Relaxed structures: amorphous Nb0.6Al0.4O2.1 on 4H-SiC

The learned potential PET-MAD made the insulator by melting and quenching. DFT then relaxed each cell, the stacks only partly.

A periodic stack with two interfaces, and hydrogen caps where the channel is cut (Al13C120H24Nb19O79Si120), relaxed in r2SCAN:
375
Lattice="9.2284 5.328 0 -9.2284 5.328 0 0 0 48.4075" pbc="T T T"
Si 0.005 5.361 0.004
Si -4.6 2.659 0.075
Si 4.603 2.674 0.286
C 3.048 1.774 0.53
C -3.057 1.779 0.64
C -0.007 1.787 0.61
C -4.628 4.449 0.649
C -1.535 4.474 0.638
C 1.534 4.457 0.639
C 4.59 4.464 0.587
C 7.688 4.454 0.639
C -3.075 7.102 0.577
C -0.001 7.131 0.602
C 1.508 9.775 0.616
C 3.078 7.117 0.653
Si -3.064 1.775 2.515
Si -0.006 1.778 2.501
Si 3.066 1.772 2.518
Si -4.617 4.437 2.513
Si -1.537 4.442 2.509
Si 1.533 4.444 2.506
Si 4.608 4.45 2.531
Si 7.698 4.445 2.51
Si -3.069 7.098 2.528
Si 0.003 7.112 2.499
Si 3.072 7.106 2.518
Si 1.531 9.762 2.503
C -1.538 0.888 3.142
C 1.538 0.888 3.142
C -6.152 3.552 3.142
C -3.076 3.552 3.142
C 0 3.552 3.142
C 3.076 3.552 3.142
C 6.152 3.552 3.142
C -4.614 6.216 3.142
C -1.538 6.216 3.142
C 1.538 6.216 3.142
C 4.614 6.216 3.142
C 0 8.88 3.142
Si -1.538 0.888 5.036
Si 1.538 0.888 5.036
Si -6.152 3.552 5.036
Si -3.076 3.552 5.036
Si 0 3.552 5.036
Si 3.076 3.552 5.036
Si 6.152 3.552 5.036
Si -4.614 6.216 5.036
Si -1.538 6.216 5.036
Si 1.538 6.216 5.036
Si 4.614 6.216 5.036
Si 0 8.88 5.036
C -3.076 1.776 5.666
C 0 1.776 5.666
C 3.076 1.776 5.666
C -7.69 4.44 5.666
C -4.614 4.44 5.666
C -1.538 4.44 5.666
C 1.538 4.44 5.666
C 4.614 4.44 5.666
C 7.69 4.44 5.666
C -3.076 7.104 5.666
C 0 7.104 5.666
C 3.076 7.104 5.666
Si -3.076 1.776 7.554
Si 0 1.776 7.554
Si 3.076 1.776 7.554
Si -7.69 4.44 7.554
Si -4.614 4.44 7.554
Si -1.538 4.44 7.554
Si 1.538 4.44 7.554
Si 4.614 4.44 7.554
Si 7.69 4.44 7.554
Si -3.076 7.104 7.554
Si 0 7.104 7.554
Si 3.076 7.104 7.554
C 0 0 8.178
C -4.614 2.664 8.178
C -1.538 2.664 8.178
C 1.538 2.664 8.178
C 4.614 2.664 8.178
C -6.152 5.328 8.178
C -3.076 5.328 8.178
C 0 5.328 8.178
C 3.076 5.328 8.178
C 6.152 5.328 8.178
C -1.538 7.992 8.178
C 1.538 7.992 8.178
Si 0 0 10.071
Si -4.614 2.664 10.071
Si -1.538 2.664 10.071
Si 1.538 2.664 10.071
Si 4.614 2.664 10.071
Si -6.152 5.328 10.071
Si -3.076 5.328 10.071
Si 0 5.328 10.071
Si 3.076 5.328 10.071
Si 6.152 5.328 10.071
Si -1.538 7.992 10.071
Si 1.538 7.992 10.071
C -3.076 1.776 10.702
C 0 1.776 10.702
C 3.076 1.776 10.702
C -7.69 4.44 10.702
C -4.614 4.44 10.702
C -1.538 4.44 10.702
C 1.538 4.44 10.702
C 4.614 4.44 10.702
C 7.69 4.44 10.702
C -3.076 7.104 10.702
C 0 7.104 10.702
C 3.076 7.104 10.702
H -3.076 1.776 11.772
H 0 1.776 11.772
H 3.076 1.776 11.772
H -7.69 4.44 11.772
H -4.614 4.44 11.772
H -1.538 4.44 11.772
H 1.538 4.44 11.772
H 4.614 4.44 11.772
H 7.69 4.44 11.772
H -3.076 7.104 11.772
H 0 7.104 11.772
H 3.076 7.104 11.772
H -3.076 1.776 15.632
H 0 1.776 15.632
H 3.076 1.776 15.632
H -7.69 4.44 15.632
H -4.614 4.44 15.632
H -1.538 4.44 15.632
H 1.538 4.44 15.632
H 4.614 4.44 15.632
H 7.69 4.44 15.632
H -3.076 7.104 15.632
H 0 7.104 15.632
H 3.076 7.104 15.632
C -3.076 1.776 16.702
C 0 1.776 16.702
C 3.076 1.776 16.702
C -7.69 4.44 16.702
C -4.614 4.44 16.702
C -1.538 4.44 16.702
C 1.538 4.44 16.702
C 4.614 4.44 16.702
C 7.69 4.44 16.702
C -3.076 7.104 16.702
C 0 7.104 16.702
C 3.076 7.104 16.702
Si 0 0 17.333
Si -4.614 2.664 17.333
Si -1.538 2.664 17.333
Si 1.538 2.664 17.333
Si 4.614 2.664 17.333
Si -6.152 5.328 17.333
Si -3.076 5.328 17.333
Si 0 5.328 17.333
Si 3.076 5.328 17.333
Si 6.152 5.328 17.333
Si -1.538 7.992 17.333
Si 1.538 7.992 17.333
C 0 0 19.227
C -4.614 2.664 19.227
C -1.538 2.664 19.227
C 1.538 2.664 19.227
C 4.614 2.664 19.227
C -6.152 5.328 19.227
C -3.076 5.328 19.227
C 0 5.328 19.227
C 3.076 5.328 19.227
C 6.152 5.328 19.227
C -1.538 7.992 19.227
C 1.538 7.992 19.227
Si -3.076 1.776 19.85
Si 0 1.776 19.85
Si 3.076 1.776 19.85
Si -7.69 4.44 19.85
Si -4.614 4.44 19.85
Si -1.538 4.44 19.85
Si 1.538 4.44 19.85
Si 4.614 4.44 19.85
Si 7.69 4.44 19.85
Si -3.076 7.104 19.85
Si 0 7.104 19.85
Si 3.076 7.104 19.85
C -3.076 1.776 21.738
C 0 1.776 21.738
C 3.076 1.776 21.738
C -7.69 4.44 21.738
C -4.614 4.44 21.738
C -1.538 4.44 21.738
C 1.538 4.44 21.738
C 4.614 4.44 21.738
C 7.69 4.44 21.738
C -3.076 7.104 21.738
C 0 7.104 21.738
C 3.076 7.104 21.738
Si -1.538 0.888 22.369
Si 1.538 0.888 22.369
Si -6.152 3.552 22.369
Si -3.076 3.552 22.369
Si 0 3.552 22.369
Si 3.076 3.552 22.369
Si 6.152 3.552 22.369
Si -4.614 6.216 22.369
Si -1.538 6.216 22.369
Si 1.538 6.216 22.369
Si 4.614 6.216 22.369
Si 0 8.88 22.369
C -1.538 0.888 24.262
C 1.538 0.888 24.262
C -6.152 3.552 24.262
C -3.076 3.552 24.262
C 0 3.552 24.262
C 3.076 3.552 24.262
C 6.152 3.552 24.262
C -4.614 6.216 24.262
C -1.538 6.216 24.262
C 1.538 6.216 24.262
C 4.614 6.216 24.262
C 0 8.88 24.262
Si 0.003 1.773 24.927
Si -4.606 4.437 24.888
Si -1.542 4.436 24.917
Si 1.542 4.429 24.907
Si 4.618 4.442 24.878
Si -6.147 7.102 24.878
Si -3.077 7.1 24.874
Si 0 7.101 24.916
Si 3.067 7.102 24.886
Si 6.157 7.1 24.895
Si -1.54 9.761 24.875
Si 1.538 9.766 24.891
C -6.116 7.092 26.74
C -3.078 7.091 26.738
C -1.544 9.737 26.737
C -7.682 4.438 26.766
C -4.588 4.415 26.774
C -1.544 4.425 26.837
C 1.556 4.401 26.826
C 4.624 4.448 26.759
C 0 7.085 26.835
C 3.051 7.098 26.764
C 6.16 7.086 26.782
C 0.009 1.757 26.865
Si -4.586 7.998 27.346
Si 4.604 7.962 27.342
Si -6.12 5.311 27.364
Si -3.086 5.346 27.421
Si 0.012 5.293 27.419
Si 3.093 5.334 27.366
Si 6.173 5.308 27.383
Si -1.567 7.967 27.402
Si -0.013 10.594 27.384
Si -1.556 2.641 27.494
Si 1.6 2.598 27.453
Si 1.534 8.012 27.457
O 4.729 2.798 29
O -6.034 5.342 28.963
O 3.198 5.338 29.031
O 6.278 5.258 29.041
O 4.507 7.863 28.966
O -1.775 8.015 29.032
O -0.171 10.366 29.011
O 1.872 2.462 29.09
O -1.643 2.626 29.108
O 0.059 5.16 29.066
O -3.165 5.591 29.071
O 1.539 8.104 29.064
Al -6.755 6.386 30.132
Nb 7.639 4.491 30.238
Nb 3.338 3.838 30.385
Nb -3.302 6.953 30.432
Nb 4.086 6.983 30.573
Al 1.542 9.015 30.576
Al -1.99 2.268 30.771
Nb -0.099 4.868 30.914
O -5.499 7.388 31.006
O 1.668 4.003 31.102
O -7.53 5.292 31.14
O -1.408 6.332 31.089
O -2.835 8.613 31.224
O 7.7 5.977 31.278
O -0.134 8.716 31.297
O -3.646 2.303 31.365
O 4.187 5.16 31.364
O 2.735 7.895 31.366
O -1.096 3.529 31.596
O -3.736 6.02 32.089
O 0.711 5.924 32.358
Nb -0.413 7.345 32.664
O -1.737 6.759 33.745
Nb -3.727 6.303 33.98
O 0.716 8.073 34.065
O -5.469 5.708 34.618
O -3.806 8.007 34.661
O -3.225 4.957 35.258
Nb 1.345 7.789 35.802
O 2.638 6.529 35.876
O 5.051 5.302 35.99
Al 5.618 3.645 36.11
Nb -4.955 4.614 36.119
O 2.345 9.261 36.242
O -4.459 2.779 36.739
O -0.112 7.267 36.89
O -2.044 9.144 36.939
O 4.468 3.002 37.24
Nb 4.235 6.411 37.217
O -4.856 5.595 37.584
O -0.57 0.979 37.659
Al 7.367 5.271 37.93
O 2.295 1.912 38.446
O 5.745 5.778 38.546
O 2.875 6.305 38.542
Nb -1.166 7.729 38.456
O -2.829 7.156 38.625
Nb -5.157 7.332 38.717
Al 0.566 1.655 38.767
O -0.012 3.32 39.055
O 0.79 8.427 39.284
O -1.495 9.538 39.439
O -5.626 3.276 39.646
O -0.554 6.203 39.555
O -2.807 4.143 39.733
Al 2.237 7.461 39.71
O 4.273 3.468 39.972
Nb -0.999 4.441 40.049
O 0.644 0.69 40.181
Al 0.148 9.757 40.247
O -4.814 6.006 40.311
Nb 5.48 4.823 40.431
Nb -4.547 4.264 40.712
O 4.58 6.107 41.126
O 1.845 7.258 41.454
O -0.779 3.988 41.835
O 6.441 4.093 41.891
O 0.073 9.329 42.034
O -1.541 1.14 42.206
O -3.421 3.502 42.178
O -6.044 4.148 42.155
Al 7.796 4.776 42.697
Nb 1.811 8.513 42.792
Nb -1.927 2.769 42.979
O -2.951 2.09 44.449
O 0.05 2.065 44.424
O -7.706 4.654 44.44
O 8.032 4.785 44.446
O 2.218 7.521 44.421
O -1.624 4.201 44.538
O 1.195 4.904 44.647
O -4.941 4.064 44.774
Al 0.296 0.414 44.981
Nb 0.077 3.715 45.454
Nb -3.39 3.597 45.571
Al -6.578 3.83 45.57
Al 1.735 6.267 45.741
Al 7.516 4.408 46.074
O 1.295 2.808 46.745
O 9.039 5.321 46.708
O 1.683 7.944 46.737
O -1.569 8.149 46.748
O -1.514 2.897 46.777
O -6.323 5.123 46.771
O -3.131 5.173 46.767
O 6.194 5.24 46.785
O 0.15 5.425 46.774
O 2.951 5.487 46.755
O -4.484 2.662 46.866
Si -0.016 0.022 48.395
Si -1.536 2.708 48.398
Si 1.485 2.716 48.36
Si -6.175 5.276 48.353
Si -3.092 5.295 48.378
Si 6.155 5.346 48.394
Si 3.034 5.37 48.35
Si -1.528 8.021 48.365
Si 1.557 8.003 48.397

A periodic stack with two interfaces, and hydrogen caps where the channel is cut (Al13C120H24Nb19O79Si120), relaxed in r2SCAN:
375
Lattice="9.2284 5.328 0 -9.2284 5.328 0 0 0 49.4936" pbc="T T T"
Si 1.534 2.62 0.021
Si -1.56 8.013 0.031
Si -0.031 10.631 0.028
Si -6.154 5.328 0.104
C -3.068 1.813 0.562
C 0.001 1.762 0.631
C 3.071 1.781 0.648
C 1.506 4.425 0.568
C -4.607 4.452 0.633
C -1.53 4.457 0.608
C 4.603 4.456 0.555
C -3.095 7.117 0.648
C 0.004 7.125 0.634
C 3.077 7.102 0.636
C 1.528 9.765 0.63
C 7.671 4.446 0.664
Si -3.075 1.786 2.484
Si 0 1.773 2.517
Si 3.076 1.776 2.531
Si -4.608 4.441 2.517
Si -1.535 4.443 2.502
Si 1.527 4.436 2.499
Si 4.615 4.443 2.487
Si 7.686 4.439 2.526
Si -3.082 7.106 2.514
Si 0.003 7.106 2.515
Si 3.078 7.102 2.509
Si 1.533 9.763 2.522
C -1.538 0.888 3.142
C 1.538 0.888 3.142
C -6.152 3.552 3.142
C -3.076 3.552 3.142
C 0 3.552 3.142
C 3.076 3.552 3.142
C 6.152 3.552 3.142
C -4.614 6.216 3.142
C -1.538 6.216 3.142
C 1.538 6.216 3.142
C 4.614 6.216 3.142
C 0 8.88 3.142
Si -1.538 0.888 5.036
Si 1.538 0.888 5.036
Si -6.152 3.552 5.036
Si -3.076 3.552 5.036
Si 0 3.552 5.036
Si 3.076 3.552 5.036
Si 6.152 3.552 5.036
Si -4.614 6.216 5.036
Si -1.538 6.216 5.036
Si 1.538 6.216 5.036
Si 4.614 6.216 5.036
Si 0 8.88 5.036
C -3.076 1.776 5.666
C 0 1.776 5.666
C 3.076 1.776 5.666
C -7.69 4.44 5.666
C -4.614 4.44 5.666
C -1.538 4.44 5.666
C 1.538 4.44 5.666
C 4.614 4.44 5.666
C 7.69 4.44 5.666
C -3.076 7.104 5.666
C 0 7.104 5.666
C 3.076 7.104 5.666
Si -3.076 1.776 7.554
Si 0 1.776 7.554
Si 3.076 1.776 7.554
Si -7.69 4.44 7.554
Si -4.614 4.44 7.554
Si -1.538 4.44 7.554
Si 1.538 4.44 7.554
Si 4.614 4.44 7.554
Si 7.69 4.44 7.554
Si -3.076 7.104 7.554
Si 0 7.104 7.554
Si 3.076 7.104 7.554
C 0 0 8.178
C -4.614 2.664 8.178
C -1.538 2.664 8.178
C 1.538 2.664 8.178
C 4.614 2.664 8.178
C -6.152 5.328 8.178
C -3.076 5.328 8.178
C 0 5.328 8.178
C 3.076 5.328 8.178
C 6.152 5.328 8.178
C -1.538 7.992 8.178
C 1.538 7.992 8.178
Si 0 0 10.071
Si -4.614 2.664 10.071
Si -1.538 2.664 10.071
Si 1.538 2.664 10.071
Si 4.614 2.664 10.071
Si -6.152 5.328 10.071
Si -3.076 5.328 10.071
Si 0 5.328 10.071
Si 3.076 5.328 10.071
Si 6.152 5.328 10.071
Si -1.538 7.992 10.071
Si 1.538 7.992 10.071
C -3.076 1.776 10.702
C 0 1.776 10.702
C 3.076 1.776 10.702
C -7.69 4.44 10.702
C -4.614 4.44 10.702
C -1.538 4.44 10.702
C 1.538 4.44 10.702
C 4.614 4.44 10.702
C 7.69 4.44 10.702
C -3.076 7.104 10.702
C 0 7.104 10.702
C 3.076 7.104 10.702
H -3.076 1.776 11.772
H 0 1.776 11.772
H 3.076 1.776 11.772
H -7.69 4.44 11.772
H -4.614 4.44 11.772
H -1.538 4.44 11.772
H 1.538 4.44 11.772
H 4.614 4.44 11.772
H 7.69 4.44 11.772
H -3.076 7.104 11.772
H 0 7.104 11.772
H 3.076 7.104 11.772
H -3.076 1.776 15.632
H 0 1.776 15.632
H 3.076 1.776 15.632
H -7.69 4.44 15.632
H -4.614 4.44 15.632
H -1.538 4.44 15.632
H 1.538 4.44 15.632
H 4.614 4.44 15.632
H 7.69 4.44 15.632
H -3.076 7.104 15.632
H 0 7.104 15.632
H 3.076 7.104 15.632
C -3.076 1.776 16.702
C 0 1.776 16.702
C 3.076 1.776 16.702
C -7.69 4.44 16.702
C -4.614 4.44 16.702
C -1.538 4.44 16.702
C 1.538 4.44 16.702
C 4.614 4.44 16.702
C 7.69 4.44 16.702
C -3.076 7.104 16.702
C 0 7.104 16.702
C 3.076 7.104 16.702
Si 0 0 17.333
Si -4.614 2.664 17.333
Si -1.538 2.664 17.333
Si 1.538 2.664 17.333
Si 4.614 2.664 17.333
Si -6.152 5.328 17.333
Si -3.076 5.328 17.333
Si 0 5.328 17.333
Si 3.076 5.328 17.333
Si 6.152 5.328 17.333
Si -1.538 7.992 17.333
Si 1.538 7.992 17.333
C 0 0 19.227
C -4.614 2.664 19.227
C -1.538 2.664 19.227
C 1.538 2.664 19.227
C 4.614 2.664 19.227
C -6.152 5.328 19.227
C -3.076 5.328 19.227
C 0 5.328 19.227
C 3.076 5.328 19.227
C 6.152 5.328 19.227
C -1.538 7.992 19.227
C 1.538 7.992 19.227
Si -3.076 1.776 19.85
Si 0 1.776 19.85
Si 3.076 1.776 19.85
Si -7.69 4.44 19.85
Si -4.614 4.44 19.85
Si -1.538 4.44 19.85
Si 1.538 4.44 19.85
Si 4.614 4.44 19.85
Si 7.69 4.44 19.85
Si -3.076 7.104 19.85
Si 0 7.104 19.85
Si 3.076 7.104 19.85
C -3.076 1.776 21.738
C 0 1.776 21.738
C 3.076 1.776 21.738
C -7.69 4.44 21.738
C -4.614 4.44 21.738
C -1.538 4.44 21.738
C 1.538 4.44 21.738
C 4.614 4.44 21.738
C 7.69 4.44 21.738
C -3.076 7.104 21.738
C 0 7.104 21.738
C 3.076 7.104 21.738
Si -1.538 0.888 22.369
Si 1.538 0.888 22.369
Si -6.152 3.552 22.369
Si -3.076 3.552 22.369
Si 0 3.552 22.369
Si 3.076 3.552 22.369
Si 6.152 3.552 22.369
Si -4.614 6.216 22.369
Si -1.538 6.216 22.369
Si 1.538 6.216 22.369
Si 4.614 6.216 22.369
Si 0 8.88 22.369
C -1.538 0.888 24.262
C 1.538 0.888 24.262
C -6.152 3.552 24.262
C -3.076 3.552 24.262
C 0 3.552 24.262
C 3.076 3.552 24.262
C 6.152 3.552 24.262
C -4.614 6.216 24.262
C -1.538 6.216 24.262
C 1.538 6.216 24.262
C 4.614 6.216 24.262
C 0 8.88 24.262
Si -0.001 1.775 24.886
Si -7.687 4.443 24.907
Si -4.613 4.436 24.88
Si -1.535 4.435 24.895
Si 1.533 4.441 24.904
Si 4.614 4.437 24.902
Si -6.148 7.103 24.89
Si -3.077 7.098 24.89
Si 0 7.11 24.901
Si 3.078 7.105 24.877
Si 6.152 7.093 24.89
Si -1.54 9.761 24.891
C 0 1.771 26.773
C -4.604 4.417 26.753
C -1.528 4.418 26.792
C 1.521 4.444 26.833
C 4.607 4.426 26.816
C -7.675 4.457 26.82
C -6.144 7.107 26.766
C -3.076 7.077 26.77
C 0.008 7.123 26.803
C 3.08 7.104 26.759
C 6.154 7.064 26.784
C -1.541 9.744 26.772
Si -1.544 2.631 27.395
Si 1.546 2.641 27.376
Si -6.107 5.342 27.433
Si -3.075 5.293 27.373
Si 3.069 5.333 27.376
Si 6.16 5.281 27.441
Si 9.217 5.321 27.383
Si -0.028 5.357 27.442
Si -4.609 7.964 27.429
Si -1.554 7.975 27.415
Si 1.555 8.013 27.406
Si 4.632 7.98 27.357
O -1.672 2.51 29.037
O 1.565 2.596 29.02
O -3.089 5.204 29.03
O -5.898 5.436 29.017
O 9.072 5.368 29.002
O 4.65 7.929 29.043
O 6.238 5.099 29.093
O 3.047 5.504 29.051
O -0.183 5.561 29.065
O -4.504 7.913 29.062
O -1.692 7.918 29.073
O 1.748 7.987 29.052
Nb 3.105 7.063 30.081
Al -3.193 8.73 30.149
Al -4.628 5.993 30.176
Nb 7.865 5.889 30.421
Nb -1.394 6.303 30.43
Nb -2.947 3.423 30.45
Nb 1.78 2.162 30.827
O -3.14 6.929 30.895
O -4.39 4.346 31.075
O 7.397 4.333 31.146
O -1.625 4.543 31.155
O 4.424 6.415 31.3
O -5.942 6.641 31.281
O 0.221 1.256 31.353
O -2.468 1.879 31.369
O 4.823 3.844 31.469
O 2.022 3.844 31.587
O 2.073 6.62 31.641
O -0.495 7.029 31.831
Nb 3.556 4.891 32.164
Al 0.848 6.774 32.924
O 0.947 5.232 33.719
O 3.55 4.753 33.998
O 1.215 7.914 34.204
O 1.917 2.317 34.541
Nb 1.848 4.303 35.061
O 0.025 3.657 35.729
O -7.542 4.938 35.849
Nb 1.933 8.494 35.819
O 3.75 8.482 35.784
O -4.889 5.973 35.966
Nb 2.745 1.587 36.066
O 1.79 5.684 36.371
O 3.107 3.333 36.467
Al -4.572 4.397 36.712
O -2.907 3.92 36.811
Nb -1.083 3.908 37.153
O -0.618 5.602 37.641
O 1.609 7.869 37.775
O 2.131 1.303 37.94
O 8.62 4.989 37.993
Al 1.067 6.112 37.957
O -0.476 2.541 38.311
O -5.445 4.451 38.262
Nb 0.321 0.811 38.834
Al 2.528 8.752 39.02
Al -6.018 5.962 39.334
O 1.259 5.603 39.557
O -7.472 4.845 39.689
O -4.394 6.079 40.134
O 3.293 8.001 40.421
O 2.422 1.861 40.509
O -0.283 1.065 40.693
O -1.422 5.512 40.861
Al 0.436 5.352 41.052
Nb -3.16 5.545 41.417
O -3.532 3.666 41.568
Nb 1.036 1.935 41.676
O 0.533 3.669 41.741
Nb 3.946 8.36 42.079
O 1.126 6.276 42.305
O -2.983 6.808 42.813
O 4.477 6.765 42.908
O -5.012 4.991 42.954
O 2.29 8.741 43.063
O 1.455 0.898 43.251
O -0.575 8.238 43.3
Al 1.031 7.494 43.447
O 5.559 3.907 43.86
Nb -6.391 5.294 44.178
Nb -2.137 7.942 44.153
Nb 4.84 5.536 44.348
O 1.138 6.945 45.155
O 3.269 5.306 45.283
O 6.094 6.292 45.367
O -1.91 6.634 45.429
O -6.004 6.671 45.396
O -6.389 3.997 45.507
O -1.576 9.377 45.483
O -0.358 1.422 45.683
O 0.77 4.083 45.821
Nb 1.614 5.624 46.343
Nb 7.712 5.525 46.529
Al 0.126 2.717 46.734
Al -1.69 6.391 47.149
Al -6.066 6.959 47.12
Al -6.213 3.629 47.181
O 1.605 2.399 47.795
O -1.24 2.704 47.831
O -4.813 2.839 47.84
O -0.092 5.599 47.772
O -4.798 7.862 47.849
O 1.669 8.032 47.844
O -6.184 5.326 47.9
O 9.073 5.251 47.887
O -2.938 5.422 47.866
O 2.773 5.381 47.855
O 6.317 5.382 47.858
O -1.583 7.937 47.916
Si -4.63 2.685 49.447
Si -1.499 2.692 49.451
Si -3.075 5.347 49.48
Si 3.043 5.347 49.478
Si -0.022 5.38 49.47
Si 6.167 5.351 49.481
Si -4.615 7.989 49.464
Si 1.541 7.986 49.486
